Relaxed crystal structures

NdPd3S4 (Pm-3n), relaxed in r2SCAN:
{"group": "Pm-3n", "cell": {"a": 6.735}, "sites": [["Nd", "2a", 0, 0, 0], ["Pd", "6c", 0.25, 0, 0.5], ["S", "8e", 0.25, 0.25, 0.25]]}

Pd3Sb2S2 (C2/m), relaxed in r2SCAN:
{"group": "C2/m", "cell": {"a": 11.766, "b": 8.239, "c": 8.17, "beta": 134.01}, "sites": [["Pd", "4e", 0.25, 0.25, 0], ["Pd", "4g", 0, 0.2081, 0], ["Pd", "4i", 0.4679, 0, 0.6811], ["Sb", "4i", 0.2495, 0, 0.2309], ["Sb", "4i", 0.305, 0, 0.8149], ["S", "8j", 0.0247, 0.2139, 0.3123]]}
